Relaxed crystal structures

Co16Al15B (Fm-3m), relaxed in r2SCAN:
{"group": "Fm-3m", "cell": {"a": 11.253}, "sites": [["B", "4a", 0, 0, 0], ["Al", "4b", 0.5, 0.5, 0.5], ["Al", "8c", 0.25, 0.25, 0.25], ["Al", "24d", 0, 0.25, 0.25], ["Al", "24e", 0.2508, 0, 0], ["Co", "32f", 0.1198, 0.1198, 0.1198], ["Co", "32f", 0.3749, 0.3749, 0.3749]]}

Co16Al15B (Cmmm), relaxed in r2SCAN:
{"group": "Cmmm", "cell": {"a": 7.889, "b": 11.44, "c": 7.892}, "sites": [["B", "2a", 0, 0, 0], ["Al", "2b", 0.5, 0, 0], ["Al", "2c", 0.5, 0, 0.5], ["Al", "2d", 0, 0, 0.5], ["Al", "4i", 0, 0.2552, 0], ["Al", "4j", 0, 0.2465, 0.5], ["Al", "8o", 0.2506, 0, 0.2513], ["Al", "8m", 0.25, 0.25, 0.2476], ["Co", "8p", 0.2381, 0.1192, 0], ["Co", "8q", 0.2509, 0.1255, 0.5], ["Co", "8n", 0, 0.1198, 0.2377], ["Co", "8n", 0, 0.375, 0.2504]]}

Co16BeAl15 (Cmmm), relaxed in r2SCAN:
{"group": "Cmmm", "cell": {"a": 7.915, "b": 11.448, "c": 7.915}, "sites": [["Be", "2a", 0, 0, 0], ["Al", "2b", 0.5, 0, 0], ["Al", "2c", 0.5, 0, 0.5], ["Al", "2d", 0, 0, 0.5], ["Al", "4i", 0, 0.2507, 0], ["Al", "4j", 0, 0.2483, 0.5], ["Al", "8o", 0.248, 0, 0.248], ["Al", "8m", 0.25, 0.25, 0.249], ["Co", "8p", 0.2459, 0.1232, 0], ["Co", "8q", 0.2506, 0.1249, 0.5], ["Co", "8n", 0, 0.1234, 0.2457], ["Co", "8n", 0, 0.3753, 0.2504]]}

Co15RuAl15B (Cm), relaxed in r2SCAN:
{"group": "Cm", "cell": {"a": 11.395, "b": 7.949, "c": 7.937, "beta": 90.14}, "sites": [["B", "2a", -0.0003, 0, -0.0062], ["Ru", "2a", 0.1184, 0, 0.2356], ["Co", "2a", 0.8767, 0, 0.2399], ["Co", "2a", 0.1194, 0, 0.7632], ["Co", "2a", 0.881, 0, 0.7636], ["Co", "2a", 0.3751, 0, 0.2502], ["Co", "2a", 0.6246, 0, 0.2505], ["Co", "2a", 0.375, 0, 0.7489], ["Co", "2a", 0.6252, 0, 0.7491], ["Co", "4b", 0.12, 0.2435, -0.0036], ["Co", "4b", 0.8811, 0.2377, -0.0011], ["Co", "4b", 0.1252, 0.2524, 0.5019], ["Co", "4b", 0.8742, 0.2509, 0.5017], ["Al", "2a", 0.5001, 0, -0.0008], ["Al", "2a", 0.5, 0, 0.5004], ["Al", "2a", 0.9992, 0, 0.5025], ["Al", "2a", 0.2568, 0, 0.9967], ["Al", "2a", 0.745, 0, -0.0003], ["Al", "2a", 0.2466, 0, 0.5019], ["Al", "2a", 0.7528, 0, 0.5009], ["Al", "4b", 0.998, 0.2548, 0.2518], ["Al", "4b", 0.0004, 0.2512, 0.7486], ["Al", "4b", 0.2504, 0.2522, 0.2476], ["Al", "4b", 0.2498, 0.2506, 0.7523]]}

Co15OsAl15B (Cm), relaxed in r2SCAN:
{"group": "Cm", "cell": {"a": 11.404, "b": 7.962, "c": 7.941, "beta": 90.22}, "sites": [["B", "2a", 0.0017, 0, 0.9957], ["Os", "2a", 0.1175, 0, 0.2338], ["Co", "2a", 0.8762, 0, 0.2406], ["Co", "2a", 0.1195, 0, 0.7628], ["Co", "2a", 0.8814, 0, 0.7644], ["Co", "2a", 0.3745, 0, 0.2503], ["Co", "2a", 0.6245, 0, 0.2506], ["Co", "2a", 0.3751, 0, 0.7485], ["Co", "2a", 0.6252, 0, 0.749], ["Co", "4b", 0.1202, 0.2442, 0.9961], ["Co", "4b", 0.881, 0.2379, 0.9986], ["Co", "4b", 0.1251, 0.2523, 0.5016], ["Co", "4b", 0.874, 0.251, 0.5021], ["Al", "2a", 0.5002, 0, 0.999], ["Al", "2a", 0.4999, 0, 0.5005], ["Al", "2a", 0.9987, 0, 0.503], ["Al", "2a", 0.2576, 0, 0.9952], ["Al", "2a", 0.7451, 0, 0.9997], ["Al", "2a", 0.2467, 0, 0.5024], ["Al", "2a", 0.7527, 0, 0.5013], ["Al", "4b", 0.9971, 0.2565, 0.2522], ["Al", "4b", 0.0005, 0.2513, 0.7485], ["Al", "4b", 0.2505, 0.2528, 0.2475], ["Al", "4b", 0.2498, 0.2507, 0.7523]]}

Co16Al15B (C2/m), relaxed in r2SCAN:
{"group": "C2/m", "cell": {"a": 11.453, "b": 7.884, "c": 8.391, "beta": 109.97}, "sites": [["B", "2a", 0, 0, 0], ["Al", "2b", 0, 0.5, 0], ["Al", "4i", 0.2556, 0, -0.0001], ["Al", "4i", 0.372, 0, 0.4958], ["Al", "4i", 0.8767, 0, 0.4998], ["Al", "8j", 0.0628, 0.2507, 0.2513], ["Al", "8j", 0.3119, 0.2502, 0.2476], ["Co", "8j", 0.1193, 0.2382, 0], ["Co", "4f", 0.25, 0.25, 0.5], ["Co", "4h", 0, 0.251, 0.5], ["Co", "4i", 0.1787, 0, 0.2367], ["Co", "4i", 0.9394, 0, 0.2377], ["Co", "4i", 0.4384, 0, 0.2505], ["Co", "4i", 0.6875, 0, 0.2511]]}

Co16Al15B (P2/c), relaxed in r2SCAN:
{"group": "P2/c", "cell": {"a": 6.948, "b": 15.783, "c": 6.949, "beta": 110.81}, "sites": [["B", "2e", 0, 0.1874, 0.25], ["Al", "2e", 0, 0.9378, 0.25], ["Al", "2e", 0, 0.6893, 0.25], ["Al", "2e", 0, 0.436, 0.25], ["Al", "2f", 0.5, 0.8131, 0.25], ["Al", "2f", 0.5, 0.0642, 0.25], ["Al", "2f", 0.5, 0.3106, 0.25], ["Al", "2f", 0.5, 0.562, 0.25], ["Al", "4g", 0.2554, 0.187, 0.9943], ["Al", "4g", 0.2488, 0.9399, 0.003], ["Al", "4g", 0.2505, 0.6874, 0.0011], ["Al", "4g", 0.2481, 0.4359, 0.0017], ["Co", "4g", 0.1188, 0.1866, 0.6079], ["Co", "4g", 0.3564, 0.1868, 0.3693], ["Co", "4g", 0.1202, 0.9315, 0.6312], ["Co", "4g", 0.3761, 0.9383, 0.3749], ["Co", "4g", 0.1198, 0.6947, 0.6302], ["Co", "4g", 0.3754, 0.6879, 0.3748], ["Co", "4g", 0.1251, 0.4373, 0.6259], ["Co", "4g", 0.3753, 0.4369, 0.3756]]}

Co15RuAl15B (Pc), relaxed in r2SCAN:
{"group": "Pc", "cell": {"a": 6.95, "b": 15.865, "c": 6.951, "beta": 110.25}, "sites": [["B", "2a", -0.0003, 0.1841, 0.2517], ["Ru", "2a", 0.1183, 0.696, 0.6318], ["Co", "2a", 0.8766, 0.6942, 0.8734], ["Co", "2a", 0.1189, 0.1858, 0.6072], ["Co", "2a", 0.877, 0.1844, 0.886], ["Co", "2a", 0.3624, 0.1845, 0.3737], ["Co", "2a", 0.6447, 0.186, 0.1307], ["Co", "2a", 0.1208, 0.9321, 0.6308], ["Co", "2a", 0.8813, 0.9311, 0.8675], ["Co", "2a", 0.3768, 0.9388, 0.3743], ["Co", "2a", 0.6246, 0.9389, 0.1245], ["Co", "2a", 0.3752, 0.6884, 0.3751], ["Co", "2a", 0.6238, 0.6881, 0.1259], ["Co", "2a", 0.124, 0.4373, 0.6269], ["Co", "2a", 0.8722, 0.438, 0.8737], ["Co", "2a", 0.376, 0.4378, 0.3781], ["Co", "2a", 0.6236, 0.4374, 0.1254], ["Al", "2a", 0.0002, 0.938, 0.2491], ["Al", "2a", -0.0021, 0.6896, 0.2477], ["Al", "2a", -0.0018, 0.437, 0.2517], ["Al", "2a", 0.5003, 0.8137, 0.2499], ["Al", "2a", 0.5013, 0.0641, 0.2497], ["Al", "2a", 0.5024, 0.3104, 0.2519], ["Al", "2a", 0.499, 0.562, 0.2511], ["Al", "2a", 0.257, 0.1849, 0.9928], ["Al", "2a", 0.745, 0.1865, 0.5053], ["Al", "2a", 0.25, 0.9401, 0.0027], ["Al", "2a", 0.7517, 0.9403, 0.4959], ["Al", "2a", 0.2524, 0.6874, 0.0072], ["Al", "2a", 0.7431, 0.6873, 0.4971], ["Al", "2a", 0.2479, 0.4366, 0.0021], ["Al", "2a", 0.7506, 0.436, 0.4994]]}

Co12Al11P (C2/m), relaxed in r2SCAN:
{"group": "C2/m", "cell": {"a": 6.869, "b": 12.09, "c": 6.864, "beta": 108.15}, "sites": [["P", "2a", 0, 0, 0], ["Al", "2d", 0, 0.5, 0.5], ["Al", "4i", 0.2561, 0, 0.7444], ["Al", "4g", 0, 0.3331, 0], ["Al", "4h", 0, 0.1645, 0.5], ["Al", "8j", 0.2554, 0.1712, 0.2529], ["Co", "4i", 0.3604, 0, 0.1198], ["Co", "4i", 0.1202, 0, 0.3595], ["Co", "8j", 0.1201, 0.1593, 0.8799], ["Co", "8j", 0.3751, 0.1668, 0.6251]]}

Co16Al15B (P-1), relaxed in r2SCAN:
{"group": "P-1", "cell": {"a": 6.269, "b": 6.949, "c": 16.609, "alpha": 81.03, "beta": 85.05, "gamma": 88.97}, "sites": [["B", "2i", 0.1732, 0.204, 0.1406], ["Co", "2i", 0.0815, 0.5314, 0.1098], ["Co", "2i", 0.2632, 0.8777, 0.1688], ["Co", "2i", 0.4696, 0.3831, 0.0807], ["Co", "2i", 0.8755, 0.0252, 0.1983], ["Co", "2i", 0.4393, 0.1763, 0.2281], ["Co", "2i", 0.9059, 0.2331, 0.0514], ["Co", "2i", 0.2916, 0.0856, 0.0213], ["Co", "2i", 0.0525, 0.3245, 0.2582], ["Co", "2i", 0.6719, 0.7042, 0.1394], ["Co", "2i", 0.6407, 0.4876, 0.2954], ["Co", "2i", 0.2353, 0.6434, 0.3271], ["Co", "2i", 0.829, 0.7985, 0.3582], ["Co", "2i", 0.4223, 0.9547, 0.3896], ["Co", "2i", 0.0156, 0.11, 0.4209], ["Co", "2i", 0.6096, 0.266, 0.452], ["Co", "2i", 0.2028, 0.4221, 0.4841], ["Al", "2i", 0.7935, 0.5722, 0.0174], ["Al", "2i", 0.3872, 0.7351, 0.0453], ["Al", "2i", 0.9844, 0.8831, 0.0761], ["Al", "2i", 0.5855, 0.0461, 0.1069], ["Al", "2i", 0.7602, 0.3603, 0.1715], ["Al", "2i", 0.3592, 0.5253, 0.2023], ["Al", "2i", 0.9555, 0.6741, 0.2326], ["Al", "2i", 0.55, 0.8349, 0.2634], ["Al", "2i", 0.1408, 0.9852, 0.2965], ["Al", "2i", 0.7334, 0.1426, 0.3252], ["Al", "2i", 0.3277, 0.2981, 0.3574], ["Al", "2i", 0.9233, 0.4529, 0.3884], ["Al", "2i", 0.5163, 0.6105, 0.4216], ["Al", "2i", 0.1096, 0.7658, 0.4533], ["Al", "2i", 0.7031, 0.9219, 0.4843]]}

Co16Al14SiB (Cm), relaxed in r2SCAN:
{"group": "Cm", "cell": {"a": 7.989, "b": 11.093, "c": 7.991, "beta": 90.09}, "sites": [["B", "2a", -0.011, 0, -0.012], ["Si", "2a", 0.2522, 0, 0.253], ["Al", "2a", 0.7489, 0, 0.2522], ["Al", "2a", 0.2515, 0, 0.7484], ["Al", "2a", 0.7489, 0, 0.7483], ["Al", "2a", 0.5015, 0, 0.9982], ["Al", "2a", 0.5013, 0, 0.5015], ["Al", "2a", 0.9985, 0, 0.5017], ["Al", "4b", 0.0003, 0.2536, 0.0009], ["Al", "4b", 0, 0.2471, 0.4992], ["Al", "4b", 0.2498, 0.2521, 0.2474], ["Al", "4b", 0.25, 0.249, 0.7526], ["Co", "4b", 0.2386, 0.1167, 0.0056], ["Co", "4b", 0.7622, 0.1191, 0.0005], ["Co", "4b", 0.2502, 0.1232, 0.4946], ["Co", "4b", 0.7494, 0.126, 0.4999], ["Co", "4b", 0.0053, 0.117, 0.238], ["Co", "4b", 0.0002, 0.1197, 0.763], ["Co", "4b", 0.4949, 0.1228, 0.2495], ["Co", "4b", 0.5001, 0.1257, 0.7501]]}

Co16Al14SiB (Cm), relaxed in PBEsol:
{"group": "Cm", "cell": {"a": 7.906, "b": 11.205, "c": 7.907, "beta": 90.13}, "sites": [["B", "2a", 0.9912, 0, 0.9904], ["Si", "2a", 0.2518, 0, 0.2526], ["Al", "2a", 0.7493, 0, 0.2519], ["Al", "2a", 0.2512, 0, 0.7487], ["Al", "2a", 0.7493, 0, 0.7486], ["Al", "2a", 0.5016, 0, 0.9983], ["Al", "2a", 0.5012, 0, 0.5015], ["Al", "2a", 0.9985, 0, 0.5017], ["Al", "4b", 0.0005, 0.2543, 0.001], ["Al", "4b", -0.0001, 0.2469, 0.4991], ["Al", "4b", 0.2499, 0.2524, 0.2473], ["Al", "4b", 0.2501, 0.249, 0.7527], ["Co", "4b", 0.2384, 0.1166, 0.0055], ["Co", "4b", 0.7629, 0.1189, 0.0005], ["Co", "4b", 0.2502, 0.1233, 0.4945], ["Co", "4b", 0.7493, 0.1259, 0.4999], ["Co", "4b", 0.0053, 0.1169, 0.2375], ["Co", "4b", 0.0004, 0.1196, 0.7636], ["Co", "4b", 0.4948, 0.1227, 0.2496], ["Co", "4b", 0.5002, 0.1257, 0.75]]}

Co16Al14SiB (Cmmm), relaxed in r2SCAN:
{"group": "Cmmm", "cell": {"a": 7.984, "b": 11.098, "c": 7.985}, "sites": [["B", "2a", 0, 0, 0], ["Al", "2b", 0.5, 0, 0], ["Si", "2c", 0.5, 0, 0.5], ["Al", "2d", 0, 0, 0.5], ["Al", "4i", 0, 0.2552, 0], ["Al", "4j", 0, 0.2444, 0.5], ["Al", "8o", 0.2498, 0, 0.2501], ["Al", "8m", 0.25, 0.25, 0.2481], ["Co", "8p", 0.2382, 0.1197, 0], ["Co", "8q", 0.2558, 0.1233, 0.5], ["Co", "8n", 0, 0.12, 0.2379], ["Co", "8n", 0, 0.377, 0.2554]]}

Co16Al14SiB (Amm2), relaxed in r2SCAN:
{"group": "Amm2", "cell": {"a": 7.985, "b": 7.996, "c": 11.087}, "sites": [["B", "2a", 0, 0, 0.989], ["Si", "2a", 0, 0, 0.2548], ["Al", "2a", 0, 0, 0.502], ["Al", "2a", 0, 0, 0.747], ["Al", "2b", 0.5, 0, 0.0009], ["Al", "2b", 0.5, 0, 0.4989], ["Al", "2b", 0.5, 0, 0.2472], ["Al", "2b", 0.5, 0, 0.7531], ["Al", "8f", 0.2509, 0.2513, 0.0002], ["Al", "8f", 0.2491, 0.2515, 0.25], ["Co", "4d", 0, 0.2337, 0.1219], ["Co", "4d", 0, 0.2446, 0.878], ["Co", "4e", 0.5, 0.2506, 0.1253], ["Co", "4e", 0.5, 0.2505, 0.8748], ["Co", "4c", 0.2316, 0, 0.1222], ["Co", "4c", 0.2353, 0, 0.8816], ["Co", "4c", 0.2436, 0, 0.3721], ["Co", "4c", 0.2496, 0, 0.6252]]}
